Relaxed structures from a DFT study of the As vacancy at the Ga core of the 90° Shockley partial in GaAs (F-43m)

They can include metastable forms and reference structures, such as a clean host or a free molecule. Learned potentials proposed many of the starting structures, and made any amorphous part.

The defect in the dipole's cell (As287Ga288, charge +1), relaxed in r2SCAN:
575
Lattice="19.6274 -19.6999 0.0151 21.968 19.6999 -0.0305 0 0 16.0337" pbc="T T T"
As 20.433 -16.823 0.012
Ga 22.726 -15.997 0.011
As 15.68 -13.521 0.02
As 22.626 -13.541 0.008
Ga 18.003 -12.703 0.016
As 24.883 -10.251 0.002
As 10.978 -10.232 0.039
As 17.968 -10.242 0.016
Ga 13.299 -9.361 0.037
Ga 20.29 -9.433 0.009
As 20.322 -6.973 0.011
As 27.204 -7.015 0.001
As 13.318 -6.865 0.048
Ga 22.642 -6.159 0.003
Ga 29.502 -6.212 0.018
Ga 8.591 -6.108 0.034
Ga 15.682 -6.115 0.026
As 29.558 -3.753 0.013
As 8.499 -3.653 0.039
As 15.799 -3.651 0.036
As 22.762 -3.697 0.001
Ga 3.797 -2.868 0.019
Ga 18.171 -2.86 0.018
As 18.509 -0.413 0.009
Ga 1.092 0.417 0.017
Ga 7.842 0.417 0.025
Ga 20.846 0.428 -0.007
As 35.446 2.832 0.008
As 21.154 2.874 -0.01
Ga 23.487 3.71 -0.008
Ga 37.757 3.719 -0.008
As 30.606 6.113 0.037
As 16.732 6.215 -0.008
As 23.591 6.165 -0.003
Ga 19.026 7.01 -0.008
Ga 25.92 6.98 0.004
Ga 32.942 6.974 0.01
As 25.95 9.441 0.003
As 19.029 9.451 0
Ga 14.429 10.207 0.02
Ga 21.326 10.273 -0.006
Ga 28.275 10.267 0.018
As 21.277 12.725 -0.008
As 28.243 12.731 0.005
Ga 16.683 13.467 -0.01
Ga 23.579 13.546 -0.008
As 23.462 16 -0.019
Ga 18.841 16.803 -0.018
As 3.431 -0.418 0.064
Ga 14.032 0.68 0.085
Ga 30.592 3.626 0.089
As 14.4 12.644 0.066
Ga 31.866 -3.02 0.216
Ga 11.682 0.857 0.594
As 32.424 -0.629 0.725
As 34.716 -0.616 1.743
As 28.789 -0.48 1.948
Ga 24.333 0.424 1.93
As 11.009 2.838 1.889
Ga 13.222 3.819 1.913
As 16.981 -16.811 2.015
Ga 19.287 -15.982 2.017
As 19.171 -13.529 2.016
As 26.055 -13.532 1.993
Ga 14.471 -12.73 2.024
Ga 21.477 -12.715 2.01
As 21.44 -10.261 2.009
As 28.316 -10.301 1.993
As 14.463 -10.243 2.025
Ga 30.614 -9.521 1.998
Ga 9.819 -9.364 2.046
Ga 16.799 -9.423 2.023
Ga 23.744 -9.443 2.007
As 30.602 -7.093 2.007
As 16.834 -6.952 2.029
As 23.769 -6.99 2.006
As 9.817 -6.863 2.046
Ga 19.174 -6.151 2.017
Ga 26.076 -6.191 2
Ga 12.134 -5.919 2.035
As 5.004 -3.676 2.034
As 19.301 -3.688 2.021
As 26.165 -3.731 1.997
Ga 35.098 -3.036 2.009
Ga 21.642 -2.861 2.002
Ga 28.467 -2.939 2.012
Ga 14.602 -2.806 2.02
As 15.094 -0.369 2.028
As 21.973 -0.412 1.981
Ga 17.457 0.445 2.028
Ga 39.265 0.435 1.973
As 4.247 2.867 1.999
As 17.733 2.892 1.995
As 24.646 2.872 1.985
Ga 34.157 3.582 2.012
Ga 6.511 3.728 1.972
Ga 20.046 3.709 1.997
Ga 27.019 3.674 1.998
As 27.096 6.144 2.003
As 34.102 6.084 2.003
As 13.276 6.234 1.987
As 20.138 6.163 1.999
Ga 8.72 6.96 1.956
Ga 15.582 6.99 1.997
Ga 22.448 6.992 2.001
Ga 29.443 6.955 2.047
As 15.58 9.423 2.02
As 22.474 9.449 2.002
As 29.466 9.445 2.024
Ga 17.871 10.245 2.005
Ga 24.788 10.272 2.005
As 17.826 12.691 2.006
As 24.753 12.732 2.001
Ga 20.111 13.527 1.998
Ga 27.07 13.566 2.012
As 19.995 15.98 1.986
Ga 22.275 16.818 1.984
As 21.951 19.275 1.985
Ga 32.885 -6.308 2.114
As 12.136 -3.363 2.053
Ga 7.323 -2.812 2.085
Ga 4.619 0.417 2.053
As 31.711 2.773 2.141
As 32.848 -3.876 2.24
As 6.996 -0.361 2.156
Ga 31.032 0.397 2.455
As 38.067 -0.427 3.915
Ga 27.646 0.404 3.902
Ga 35.685 0.419 3.881
As 9.877 6.144 3.943
As 20.44 -16.823 4.018
Ga 22.733 -15.997 4.018
As 15.675 -13.533 4.021
As 22.621 -13.548 4.013
Ga 17.999 -12.712 4.018
Ga 24.914 -12.736 4.007
As 17.969 -10.252 4.02
As 24.868 -10.289 4.007
As 10.979 -10.249 4.039
Ga 27.167 -9.504 3.995
Ga 13.297 -9.367 4.017
Ga 20.29 -9.441 4.014
As 27.16 -7.067 4.004
As 20.325 -6.982 4.013
As 13.312 -6.869 4.011
Ga 29.465 -6.344 4.01
Ga 22.64 -6.16 4.007
Ga 15.671 -6.098 4.029
As 29.456 -3.928 4
As 36.228 -3.769 4.033
As 22.758 -3.703 4.002
As 15.764 -3.625 4.037
Ga 3.772 -2.881 4.028
Ga 25.075 -2.885 3.997
Ga 18.151 -2.848 4.019
As 3.437 -0.426 4.016
As 25.347 -0.43 3.97
Ga 1.12 0.421 3.996
Ga 20.867 0.428 4.008
As 28.154 2.827 4.025
As 7.616 2.935 3.988
As 21.165 2.875 4
As 35.415 2.863 4
As 14.341 3.041 3.958
Ga 9.908 3.694 3.988
Ga 23.5 3.705 3.994
Ga 37.753 3.707 3.982
Ga 16.67 3.765 3.999
As 16.708 6.195 4.008
As 23.603 6.165 4
Ga 12.141 7 3.998
Ga 19.011 6.992 4.004
Ga 25.933 6.99 4.004
Ga 32.942 6.955 4.016
As 12.128 9.426 4.004
As 19.019 9.434 4.006
As 25.969 9.459 4.006
Ga 14.435 10.188 4.035
Ga 21.317 10.262 4.006
Ga 28.298 10.305 4.02
As 21.268 12.714 4.003
As 28.294 12.788 4.013
Ga 16.681 13.481 4.019
Ga 23.569 13.536 4.002
As 23.444 15.988 3.992
Ga 18.842 16.82 3.983
Ga 8.654 -5.984 4.055
As 8.659 -3.48 4.072
As 18.5 -0.4 4.054
Ga 14.407 0.66 4.081
Ga 30.574 3.616 4.135
As 30.599 6.103 4.078
As 14.416 12.617 4.078
Ga 31.664 -3.048 4.244
Ga 11.049 -2.343 4.162
Ga 8.116 0.539 4.201
As 31.15 -0.642 4.772
Ga 10.382 0.033 5.143
As 28.847 -0.63 5.761
As 11.029 2.608 5.839
As 34.77 -0.479 5.928
Ga 39.241 0.424 5.929
As 16.958 -16.819 6.019
Ga 19.272 -15.993 6.021
As 19.16 -13.537 6.024
As 26.058 -13.533 6.012
Ga 14.507 -12.69 6.025
Ga 21.469 -12.725 6.019
As 21.43 -10.269 6.019
As 28.317 -10.299 5.994
As 14.48 -10.22 6.016
Ga 23.734 -9.453 6.008
Ga 30.609 -9.497 6.024
Ga 9.814 -9.386 6.044
Ga 16.812 -9.415 6.021
As 30.6 -7.066 6.036
As 16.848 -6.953 6.017
As 23.754 -7.003 6.012
As 9.817 -6.897 6.046
Ga 19.183 -6.151 6.015
Ga 26.061 -6.221 6.009
Ga 12.159 -6.038 6.035
As 26.125 -3.771 6.009
As 4.968 -3.706 6.034
As 19.31 -3.693 6.008
As 12.195 -3.557 6.039
Ga 28.422 -3.035 5.985
Ga 21.649 -2.866 6.007
Ga 35.071 -2.944 6.02
Ga 7.268 -2.835 6.029
As 6.781 -0.408 6.049
As 21.978 -0.418 6.005
Ga 4.493 0.415 6.037
Ga 24.303 0.435 5.991
As 4.241 2.873 6.005
As 17.714 2.879 6.01
As 24.627 2.879 6.006
Ga 6.516 3.723 6.007
Ga 13.192 3.711 5.995
Ga 20.036 3.697 6.004
Ga 26.983 3.698 6.002
Ga 34.235 3.697 6.042
As 13.256 6.157 5.99
As 20.133 6.154 6.007
As 27.081 6.159 6.016
As 34.155 6.16 6.018
Ga 8.728 6.957 5.953
Ga 15.555 6.959 6.022
Ga 22.445 6.979 6.005
As 15.571 9.399 6.038
As 22.47 9.436 6.008
As 29.455 9.451 6.031
Ga 17.866 10.223 6.013
Ga 24.784 10.257 6.01
As 17.832 12.668 6.012
As 24.741 12.714 6.006
Ga 20.11 13.531 6.005
Ga 27.055 13.541 6.01
As 19.995 15.989 5.993
Ga 22.277 16.827 5.995
As 21.965 19.287 5.963
Ga 32.893 -6.296 6.091
Ga 14.594 -2.813 6.06
Ga 17.343 0.436 6.061
Ga 29.424 6.975 6.055
As 32.86 -3.862 6.173
As 14.904 -0.341 6.198
As 31.91 2.827 6.154
Ga 32.545 0.443 6.461
As 10.19 -0.453 7.636
Ga 9.932 3.642 7.834
As 25.506 -0.43 7.932
Ga 27.899 0.415 7.895
Ga 35.922 0.394 7.884
As 9.868 6.108 7.924
As 20.434 -16.822 8.025
Ga 22.727 -15.998 8.021
As 15.678 -13.522 8.034
As 22.626 -13.542 8.02
Ga 18.001 -12.704 8.031
Ga 24.913 -12.696 8.001
As 24.881 -10.251 8.01
As 10.979 -10.247 8.05
As 17.966 -10.243 8.03
Ga 27.189 -9.465 7.998
Ga 13.312 -9.41 8.03
Ga 20.288 -9.434 8.024
As 20.321 -6.974 8.024
As 27.202 -7.013 8.013
As 13.347 -6.938 8.011
Ga 22.64 -6.158 8.018
Ga 29.5 -6.211 8.032
Ga 15.693 -6.133 8.025
As 29.556 -3.752 8.028
As 36.219 -3.794 8.007
As 8.488 -3.679 8.048
As 15.819 -3.672 8.015
As 22.761 -3.697 8.014
Ga 3.791 -2.868 8.045
Ga 18.182 -2.869 8.016
Ga 25.083 -2.873 8.008
Ga 10.813 -2.82 7.981
As 18.531 -0.423 8.009
As 38.217 -0.433 7.967
Ga 1.105 0.418 8.029
Ga 7.91 0.38 8.046
Ga 20.858 0.426 7.991
As 35.444 2.832 8.024
As 7.651 2.854 7.984
As 21.155 2.872 8.011
As 28.19 2.854 7.983
As 14.379 3.014 7.999
Ga 23.486 3.708 8.009
Ga 37.755 3.719 8.008
Ga 16.659 3.766 8.016
As 16.721 6.194 8.02
As 23.589 6.162 8.015
Ga 12.132 6.972 7.986
Ga 19.015 6.999 8.013
Ga 25.917 6.975 8.022
Ga 32.94 6.964 8.024
As 12.13 9.401 8
As 19.025 9.442 8.019
As 25.945 9.434 8.02
Ga 14.425 10.202 8.041
Ga 21.322 10.268 8.012
Ga 28.269 10.256 8.036
As 21.274 12.722 8.011
As 28.235 12.717 8.023
Ga 16.681 13.465 8.009
Ga 23.576 13.545 8.011
As 23.457 15.999 8.004
Ga 18.84 16.802 8
Ga 8.581 -6.127 8.052
As 3.45 -0.416 8.072
Ga 30.59 3.621 8.105
As 30.604 6.107 8.053
As 14.398 12.64 8.084
Ga 31.865 -3.019 8.232
Ga 13.889 0.648 8.284
As 32.421 -0.628 8.741
Ga 11.645 0.581 9.288
As 34.715 -0.614 9.76
As 12.236 -3.594 9.922
Ga 24.334 0.422 9.943
As 10.983 2.899 9.891
Ga 8.725 6.954 9.926
As 16.981 -16.806 10.032
Ga 19.288 -15.979 10.032
As 19.169 -13.526 10.033
As 26.053 -13.517 9.991
Ga 14.472 -12.736 10.043
Ga 21.478 -12.714 10.024
As 14.464 -10.254 10.042
As 21.437 -10.258 10.026
As 28.316 -10.303 9.989
Ga 30.611 -9.516 10.011
Ga 16.799 -9.428 10.038
Ga 23.742 -9.442 10.019
As 30.601 -7.089 10.022
As 16.836 -6.958 10.042
As 23.766 -6.989 10.022
Ga 19.174 -6.152 10.031
Ga 26.074 -6.192 10.015
Ga 12.175 -6.068 9.99
As 19.303 -3.691 10.031
As 26.162 -3.731 10.014
Ga 35.097 -3.034 10.026
Ga 21.643 -2.863 10.017
Ga 28.464 -2.939 10.029
Ga 14.671 -2.815 10.006
As 28.784 -0.48 9.965
As 15.217 -0.403 10.048
As 21.979 -0.414 9.989
Ga 17.504 0.419 10.04
Ga 39.267 0.439 9.986
As 4.247 2.869 10.007
As 17.731 2.873 10.014
As 24.648 2.869 10.001
Ga 34.156 3.58 10.03
Ga 6.504 3.747 9.956
Ga 20.035 3.704 10.016
Ga 27.018 3.669 10.014
Ga 13.214 3.818 9.972
As 27.093 6.138 10.02
As 34.102 6.08 10.02
As 13.273 6.234 10.008
As 20.136 6.157 10.017
Ga 15.576 6.987 10.022
Ga 22.444 6.99 10.019
As 15.581 9.42 10.039
As 22.472 9.446 10.019
As 29.462 9.431 10.04
Ga 17.87 10.243 10.024
Ga 24.787 10.272 10.022
As 17.826 12.69 10.024
As 24.754 12.731 10.019
Ga 20.111 13.526 10.016
Ga 27.071 13.566 10.028
As 19.994 15.979 10.005
Ga 22.273 16.819 10.004
As 21.952 19.277 9.994
Ga 9.815 -9.39 10.06
As 9.822 -6.901 10.05
Ga 32.884 -6.306 10.13
As 5.012 -3.674 10.053
Ga 7.336 -2.81 10.086
Ga 4.631 0.419 10.066
Ga 29.44 6.945 10.064
As 7.008 -0.356 10.181
As 31.709 2.771 10.158
As 32.847 -3.874 10.257
Ga 31.028 0.397 10.472
As 11.772 -0.385 11.617
As 38.069 -0.424 11.93
Ga 27.64 0.402 11.921
Ga 35.687 0.421 11.898
Ga 9.864 3.783 11.918
As 9.858 6.212 11.947
As 20.442 -16.82 12.033
Ga 22.736 -15.995 12.029
As 15.673 -13.527 12.047
As 22.622 -13.545 12.027
Ga 17.999 -12.708 12.038
Ga 24.915 -12.729 12.014
As 24.868 -10.285 12.02
As 17.966 -10.247 12.042
Ga 27.17 -9.51 12.002
Ga 13.303 -9.384 12.043
Ga 20.288 -9.438 12.033
As 27.161 -7.071 12.017
As 20.32 -6.978 12.035
As 13.321 -6.897 12.032
Ga 29.463 -6.342 12.026
Ga 22.637 -6.16 12.026
Ga 15.677 -6.111 12.047
As 29.454 -3.926 12.017
As 36.228 -3.765 12.049
As 22.753 -3.702 12.023
Ga 3.775 -2.879 12.043
Ga 18.163 -2.852 12.036
Ga 25.071 -2.887 12.017
Ga 11.18 -2.763 11.968
As 3.427 -0.424 12.019
As 25.34 -0.431 11.991
Ga 1.114 0.424 12.006
Ga 14.059 0.412 12.021
Ga 20.895 0.424 12.026
As 28.153 2.825 12.043
As 14.302 2.877 11.953
As 21.173 2.874 12.012
As 35.417 2.865 12.017
As 7.573 3.003 11.995
Ga 16.597 3.696 12.006
Ga 23.503 3.705 12.009
Ga 37.754 3.712 12.002
As 16.69 6.145 12.02
As 23.605 6.166 12.016
Ga 32.942 6.95 12.034
Ga 12.139 7.019 12.004
Ga 18.99 6.968 12.018
Ga 25.934 6.99 12.02
As 12.129 9.443 12.019
As 19.013 9.418 12.022
As 25.971 9.46 12.022
Ga 14.437 10.197 12.05
Ga 21.31 10.254 12.023
Ga 28.302 10.303 12.034
As 21.267 12.708 12.02
As 28.302 12.787 12.026
Ga 16.683 13.485 12.035
Ga 23.567 13.534 12.019
As 23.446 15.987 12.009
Ga 18.842 16.823 12
As 10.98 -10.258 12.057
Ga 8.669 -6.003 12.059
As 15.78 -3.644 12.05
As 8.691 -3.494 12.063
As 18.553 -0.41 12.065
As 30.599 6.099 12.096
As 14.418 12.624 12.094
Ga 8.015 0.61 12.249
Ga 30.573 3.613 12.153
Ga 31.662 -3.046 12.26
As 31.147 -0.641 12.79
Ga 10.264 0.581 13.232
As 28.844 -0.63 13.78
As 34.772 -0.477 13.945
Ga 39.241 0.426 13.945
As 10.956 2.887 13.908
Ga 13.237 3.732 13.948
As 16.961 -16.817 14.037
Ga 19.276 -15.991 14.038
As 19.163 -13.536 14.042
As 26.047 -13.508 14.037
Ga 21.473 -12.724 14.036
As 21.432 -10.268 14.037
As 28.315 -10.283 14.016
Ga 23.737 -9.456 14.027
Ga 30.609 -9.49 14.04
Ga 16.81 -9.408 14.047
As 23.755 -7.005 14.031
As 16.84 -6.945 14.05
Ga 26.063 -6.226 14.026
Ga 19.178 -6.146 14.041
As 26.125 -3.775 14.027
As 4.993 -3.699 14.041
As 19.302 -3.688 14.04
Ga 28.421 -3.036 14.003
Ga 21.645 -2.865 14.032
Ga 35.071 -2.942 14.036
Ga 7.3 -2.813 14.043
As 21.977 -0.417 14.039
Ga 24.303 0.434 14.018
As 4.232 2.876 14.026
As 17.725 2.876 14.009
As 24.628 2.879 14.024
Ga 20.04 3.698 14.01
Ga 26.984 3.699 14.019
Ga 6.494 3.757 14.026
As 13.262 6.174 13.992
As 20.136 6.155 14.02
As 27.083 6.161 14.033
As 34.155 6.164 14.039
Ga 8.716 6.977 13.972
Ga 15.562 6.968 14.021
Ga 22.447 6.982 14.019
As 15.575 9.406 14.05
As 22.473 9.439 14.024
As 29.458 9.454 14.047
Ga 17.87 10.226 14.025
Ga 24.787 10.261 14.025
As 17.834 12.67 14.027
As 24.748 12.719 14.021
Ga 20.112 13.532 14.02
Ga 27.063 13.547 14.023
As 19.996 15.99 14.008
Ga 22.278 16.828 14.01
As 21.964 19.288 13.977
Ga 14.505 -12.678 14.055
As 14.473 -10.203 14.058
Ga 9.817 -9.385 14.059
As 30.6 -7.061 14.053
As 9.825 -6.893 14.063
Ga 32.894 -6.292 14.107
Ga 12.171 -6.043 14.056
As 12.226 -3.554 14.068
Ga 14.641 -2.801 14.079
As 6.724 -0.401 14.071
As 15.014 -0.353 14.122
Ga 4.446 0.414 14.055
Ga 17.384 0.432 14.051
Ga 34.237 3.699 14.061
Ga 29.425 6.977 14.071
As 32.861 -3.859 14.19
As 31.911 2.828 14.172
Ga 32.546 0.444 14.478
As 10.078 -0.462 15.518
Ga 27.901 0.416 15.915
Ga 35.924 0.394 15.902
Ga 9.888 3.747 15.935
Ga 24.912 -12.695 16.037
Ga 27.19 -9.467 16.026
As 36.22 -3.792 16.022
Ga 25.084 -2.874 16.026
Ga 10.829 -2.789 16
As 25.508 -0.43 15.954
As 38.22 -0.433 15.984
As 7.634 2.885 16.006
As 28.191 2.857 16.001
As 14.419 3.063 15.979
Ga 16.702 3.793 16.011
As 9.858 6.179 15.976
Ga 12.145 6.982 15.997
As 12.134 9.409 16.015
